Relaxed structures: ZnTa2O6

In ZnTa2O6, one Ta atom in 8 was replaced by Ge, Ru or Re. All runs used one cell of 36 atoms, in which the atoms and the lattice relaxed.

ZnTa2O6 (P42/mnm), relaxed in r2SCAN+rVV10:
{"group": "P4_2/mnm", "cell": {"a": 4.724, "c": 9.177}, "sites": [["O", "4f", 0.1899, 0.8101, 0.5], ["O", "8j", 0.2041, 0.7959, 0.1766], ["Ta", "4e", 0, 0, 0.3322], ["Zn", "2a", 0, 0, 0]]}

Ge substituting for Ta in ZnTa2O6 (P42/mnm), 1 in 8, relaxed in r2SCAN:
36
Lattice="-4.7048 4.7048 0 -4.7221 -4.7221 0 4.7135 0.0087 9.1493" pbc="T T T"
O -3.252 -3.252 0.008
O -6.178 -1.473 0.014
O -1.47 -1.47 0.008
O -3.249 1.456 0.014
Zn 0 0 0.085
Ta -2.361 -2.361 1.6
O -3.762 -0.96 1.608
O -5.665 0.943 1.608
Ta -2.352 2.352 1.565
O -0.94 0.94 1.674
O -3.764 3.764 1.674
O -3.361 -3.361 2.942
O -1.361 -1.361 2.942
O -6.105 -1.401 2.965
Ta -4.713 -0.009 3.045
Ge 0 0 3.021
O -3.322 1.383 2.965
O 0.874 -0.874 4.487
O -0.874 0.874 4.487
Zn -2.361 -2.361 4.562
O -3.816 -0.906 4.579
O -5.611 0.889 4.579
Zn -2.352 2.352 4.579
Ta 0 0 6.022
Ta -4.713 -0.009 6.126
O -1.399 -1.399 6.195
O -3.32 1.385 6.182
O 1.399 1.399 6.195
O -1.385 3.32 6.182
O 0.962 -0.962 7.49
O -0.962 0.962 7.49
O -0.966 -3.757 7.559
Ta -2.361 -2.361 7.623
O -3.757 -0.966 7.559
Ta -2.352 2.352 7.648
Zn 0 0 9.108

Ge substituting for Ta in ZnTa2O6 (P42/mnm), 1 in 8, relaxed in PBEsol:
36
Lattice="-4.7066 4.7066 0 -4.7268 -4.7268 0 4.7167 0.0101 9.1219" pbc="T T T"
O -3.257 -3.257 0.008
O -6.181 -1.474 0.013
O -1.47 -1.47 0.008
O -3.253 1.454 0.013
Zn 0 0 0.081
Ta -2.363 -2.363 1.594
O -3.765 -0.962 1.6
O -5.669 0.942 1.6
Ta -2.353 2.353 1.558
O -0.943 0.943 1.659
O -3.764 3.764 1.659
O -3.363 -3.363 2.933
O -1.364 -1.364 2.933
O -6.109 -1.402 2.956
Ta -4.717 -0.01 3.034
Ge 0 0 3.012
O -3.325 1.382 2.956
Zn -2.363 -2.363 4.546
O 0.879 -0.879 4.482
O -0.879 0.879 4.482
O -3.817 -0.91 4.565
O -5.617 0.89 4.565
Zn -2.353 2.353 4.565
Ta 0 0 6.012
Ta -4.717 -0.01 6.107
O -1.399 -1.399 6.178
O -3.322 1.384 6.165
O 1.399 1.399 6.178
O -1.384 3.322 6.165
O -0.967 -3.759 7.538
O -3.759 -0.967 7.538
O 0.963 -0.963 7.47
O -0.963 0.963 7.47
Ta -2.363 -2.363 7.6
Ta -2.353 2.353 7.625
Zn 0 0 9.084

Ge substituting for Ta in ZnTa2O6 (P42/mnm), 1 in 8, relaxed in r2SCAN+rVV10:
36
Lattice="-4.6891 4.6891 0 -4.7063 -4.7063 0 4.6977 0.0086 9.1348" pbc="T T T"
O -3.245 -3.245 0.009
O -6.154 -1.465 0.014
O -1.461 -1.461 0.009
O -3.241 1.448 0.014
Zn 0 0 0.084
Ta -2.353 -2.353 1.597
O -3.751 -0.955 1.6
O -5.645 0.938 1.6
Ta -2.345 2.345 1.56
O -0.936 0.936 1.668
O -3.753 3.753 1.668
O -3.35 -3.35 2.942
O -1.357 -1.357 2.942
O -6.086 -1.397 2.965
Ta -4.698 -0.009 3.041
Ge 0 0 3.016
O -3.309 1.38 2.965
O 0.875 -0.875 4.479
O -0.875 0.875 4.479
Zn -2.353 -2.353 4.553
O -3.8 -0.906 4.572
O -5.595 0.889 4.572
Zn -2.345 2.345 4.571
Ta 0 0 6.009
Ta -4.698 -0.009 6.115
O -1.396 -1.396 6.181
O -3.307 1.382 6.168
O 1.396 1.396 6.181
O -1.382 3.307 6.168
O 0.957 -0.957 7.482
O -0.957 0.957 7.482
O -0.96 -3.746 7.554
Ta -2.353 -2.353 7.612
O -3.746 -0.96 7.554
Ta -2.345 2.345 7.638
Zn 0 0 9.093

Ru substituting for Ta in ZnTa2O6 (P42/mnm), 1 in 8, spin-polarized, relaxed in r2SCAN:
36
Lattice="-4.7258 4.7258 0 -4.7243 -4.7243 0 4.7251 -0.0008 9.1678" pbc="T T T"
O -3.255 -3.255 0.006
O -6.192 -1.466 0.007
O -1.469 -1.469 0.006
Zn 0 0 0.024
O -3.258 1.468 0.007
Ta -2.362 -2.362 1.563
O -3.763 -0.962 1.619
O -5.687 0.963 1.619
O -0.952 0.952 1.639
Ta -2.363 2.363 1.557
O -3.774 3.774 1.639
O -3.341 -3.341 2.969
O -6.123 -1.397 2.969
O -1.383 -1.383 2.969
Ta -4.725 0.001 3.045
Ru 0 0 3.043
O -3.327 1.399 2.969
O 0.891 -0.891 4.548
O -0.891 0.891 4.548
Zn -2.362 -2.362 4.587
O -3.828 -0.896 4.585
O -5.622 0.897 4.585
Zn -2.363 2.363 4.576
Ta -4.725 0.001 6.127
Ta 0 0 6.096
O -1.398 -1.398 6.202
O -3.325 1.4 6.195
O 1.398 1.398 6.202
O -1.4 3.325 6.195
O 0.965 -0.965 7.527
O -0.965 0.965 7.527
O -0.964 -3.761 7.554
Ta -2.362 -2.362 7.632
O -3.761 -0.964 7.554
Ta -2.363 2.363 7.636
Zn 0 0 9.158

Ru substituting for Ta in ZnTa2O6 (P42/mnm), 1 in 8, spin-polarized, relaxed in PBEsol:
36
Lattice="-4.7264 4.7264 0 -4.7259 -4.7259 0 4.7262 -0.0002 9.1307" pbc="T T T"
O -3.259 -3.259 0.007
O -6.192 -1.465 0.006
O -1.467 -1.467 0.007
Zn 0 0 0.026
O -3.261 1.466 0.006
Ta -2.363 2.363 1.549
Ta -2.363 -2.363 1.563
O -3.764 -0.962 1.609
O -5.689 0.963 1.609
O -0.953 0.953 1.64
O -3.773 3.773 1.64
O -3.347 -3.347 2.954
O -6.123 -1.397 2.958
O -1.379 -1.379 2.954
Ta -4.726 0 3.031
Ru 0 0 3.033
O -3.329 1.398 2.958
O 0.895 -0.895 4.529
O -0.895 0.895 4.529
Zn -2.363 -2.363 4.566
O -3.827 -0.899 4.566
O -5.626 0.9 4.566
Zn -2.363 2.363 4.558
Ta -4.726 0 6.103
Ta 0 0 6.068
O -1.398 -1.398 6.172
O -3.327 1.399 6.169
O 1.398 1.398 6.172
O -1.399 3.327 6.169
O -0.965 -3.761 7.526
O -3.761 -0.965 7.526
O 0.966 -0.966 7.497
O -0.966 0.966 7.497
Ta -2.363 -2.363 7.599
Ta -2.363 2.363 7.608
Zn 0 0 9.119

Ru substituting for Ta in ZnTa2O6 (P42/mnm), 1 in 8, spin-polarized, relaxed in r2SCAN+rVV10:
36
Lattice="-4.71 4.71 0 -4.7086 -4.7086 0 4.7093 -0.0007 9.1553" pbc="T T T"
O -3.248 -3.248 0.006
O -6.168 -1.458 0.007
O -1.46 -1.46 0.006
Zn 0 0 0.024
O -3.251 1.459 0.007
Ta -2.354 -2.354 1.559
O -3.751 -0.957 1.613
O -0.948 0.948 1.635
O -5.667 0.959 1.613
Ta -2.355 2.355 1.553
O -3.762 3.762 1.635
O -3.329 -3.329 2.969
O -6.104 -1.394 2.969
O -1.379 -1.379 2.969
Ta -4.709 0.001 3.042
Ru 0 0 3.04
O -3.315 1.395 2.969
O 0.892 -0.892 4.542
O -0.892 0.892 4.542
Zn -2.354 -2.354 4.58
O -3.812 -0.897 4.579
O -5.607 0.898 4.579
Zn -2.355 2.355 4.57
Ta -4.709 0.001 6.117
Ta 0 0 6.085
O -1.394 -1.394 6.189
O -3.313 1.397 6.183
O 1.394 1.394 6.189
O -1.397 3.313 6.183
O -0.959 -3.749 7.548
O -3.749 -0.959 7.548
O 0.961 -0.961 7.521
O -0.961 0.961 7.521
Ta -2.354 -2.354 7.623
Ta -2.355 2.355 7.628
Zn 0 0 9.145

Re substituting for Ta in ZnTa2O6 (P42/mnm), 1 in 8, spin-polarized, relaxed in r2SCAN:
36
Lattice="-4.7238 4.7238 0 -4.724 -4.724 0 4.7239 0.0001 9.1999" pbc="T T T"
O -3.253 -3.253 0.005
O -1.471 -1.471 0.005
Zn 0 0 0.022
Ta -2.362 -2.362 1.527
Ta -2.362 2.362 1.545
O -3.751 -0.973 1.647
O -5.697 0.973 1.647
O -0.958 0.958 1.629
O -3.766 3.766 1.629
O -3.357 -3.357 2.983
O -6.118 -1.394 2.965
O -1.367 -1.367 2.983
O -3.33 1.394 2.965
Ta -4.724 0 3.074
Re 0 0 3.053
Zn -2.362 -2.362 4.602
O -3.827 -0.897 4.607
O 0.905 -0.905 4.59
O -5.621 0.897 4.607
O -0.905 0.905 4.59
Zn -2.362 2.362 4.581
Ta 0 0 6.116
O -1.398 -1.398 6.227
Ta -4.724 0 6.157
O -3.326 1.397 6.225
O 1.398 1.398 6.227
O -1.397 3.326 6.225
O -0.963 -3.761 7.578
O -3.761 -0.963 7.578
O 0.964 -0.964 7.563
O -0.964 0.964 7.563
Ta -2.362 2.362 7.643
Ta -2.362 -2.362 7.656
O -1.464 -1.464 9.197
Zn 0 0 9.19
O 1.464 1.464 9.197

Re substituting for Ta in ZnTa2O6 (P42/mnm), 1 in 8, spin-polarized, relaxed in PBEsol:
36
Lattice="-4.7242 4.7242 0 -4.7263 -4.7263 0 4.7253 0.001 9.1607" pbc="T T T"
O -3.258 -3.258 0.004
O -1.469 -1.469 0.004
Zn 0 0 0.027
Ta -2.363 -2.363 1.532
Ta -2.362 2.362 1.541
O -3.755 -0.971 1.63
O -5.695 0.969 1.63
O -0.956 0.956 1.637
O -3.768 3.768 1.637
O -3.366 -3.366 2.949
O -1.36 -1.36 2.949
O -6.119 -1.395 2.955
O -3.331 1.393 2.955
Ta -4.725 -0.001 3.053
Re 0 0 3.061
Zn -2.363 -2.363 4.587
O -3.824 -0.902 4.583
O 0.907 -0.907 4.57
O -5.627 0.9 4.583
O -0.907 0.907 4.57
Zn -2.362 2.362 4.563
Ta -4.725 -0.001 6.129
Ta 0 0 6.102
O -1.398 -1.398 6.19
O -3.328 1.397 6.197
O 1.398 1.398 6.19
O -1.397 3.328 6.197
O -0.965 -3.761 7.545
O -3.761 -0.965 7.545
O 0.964 -0.964 7.534
O -0.964 0.964 7.534
Ta -2.363 -2.363 7.625
Ta -2.362 2.362 7.618
O -1.464 -1.464 9.155
Zn 0 0 9.159
O 1.464 1.464 9.155

Re substituting for Ta in ZnTa2O6 (P42/mnm), 1 in 8, spin-polarized, relaxed in r2SCAN+rVV10:
36
Lattice="-4.7087 4.7087 0 -4.7084 -4.7084 0 4.7085 -0.0002 9.1861" pbc="T T T"
O -3.246 -3.246 0.005
O -1.462 -1.462 0.005
Zn 0 0 0.021
Ta -2.354 -2.354 1.525
Ta -2.354 2.354 1.541
O -3.74 -0.968 1.639
O -5.677 0.968 1.639
O -0.954 0.954 1.625
O -3.755 3.755 1.625
O -3.343 -3.343 2.982
O -6.099 -1.39 2.965
O -1.365 -1.365 2.982
Re 0 0 3.05
O -3.318 1.391 2.965
Ta -4.709 0 3.07
Zn -2.354 -2.354 4.595
O -3.811 -0.897 4.6
O 0.906 -0.906 4.582
O -5.606 0.897 4.6
O -0.906 0.906 4.582
Zn -2.354 2.354 4.576
Ta -4.709 0 6.145
Ta 0 0 6.104
O -1.395 -1.395 6.213
O -3.315 1.394 6.211
O 1.395 1.395 6.213
O -1.394 3.315 6.211
O -0.959 -3.75 7.572
Ta -2.354 -2.354 7.646
O -3.75 -0.959 7.572
O 0.96 -0.96 7.556
O -0.96 0.96 7.556
Ta -2.354 2.354 7.634
O -1.456 -1.456 9.184
Zn 0 0 9.177
O 1.456 1.456 9.184
